Relaxed surfaces of RbTe2Rh8Al6 (P4/mmm)

Miller indices refer to the conventional cell with roughly a = 4.2 Å, c = 16.8 Å. A slab's termination, or an adsorbate's site, needn't be the most stable one. Unless it was free, the lattice is the bulk crystal's, which may come from another functional.

A (001) slab with Al6Rh8Te2 beyond the crystal's formula (Al12RbRh16Te4), relaxed in r2SCAN:
33
Lattice="4.1687 0 0 0 4.1687 0 0 0 45.1189" pbc="T T F"
Te 2.084 2.084 7.97
Rh 2.084 0 9.649
Rh 0 2.084 9.649
Al 0 0 11.046
Al 2.084 2.084 11.134
Rh 2.084 0 12.646
Rh 0 2.084 12.646
Al 0 0 14.132
Al 2.084 2.084 14.134
Rh 2.084 0 15.626
Rh 0 2.084 15.626
Al 2.084 2.084 17.131
Al 0 0 17.207
Rh 2.084 0 18.608
Rh 0 2.084 18.608
Te 2.084 2.084 20.305
Rb 0 0 22.559
Te 2.084 2.084 24.814
Rh 2.084 0 26.511
Rh 0 2.084 26.511
Al 0 0 27.912
Al 2.084 2.084 27.988
Rh 2.084 0 29.493
Rh 0 2.084 29.493
Al 0 0 30.987
Al 2.084 2.084 30.985
Rh 2.084 0 32.473
Rh 0 2.084 32.473
Al 2.084 2.084 33.985
Al 0 0 34.073
Rh 2.084 0 35.47
Rh 0 2.084 35.47
Te 2.084 2.084 37.149
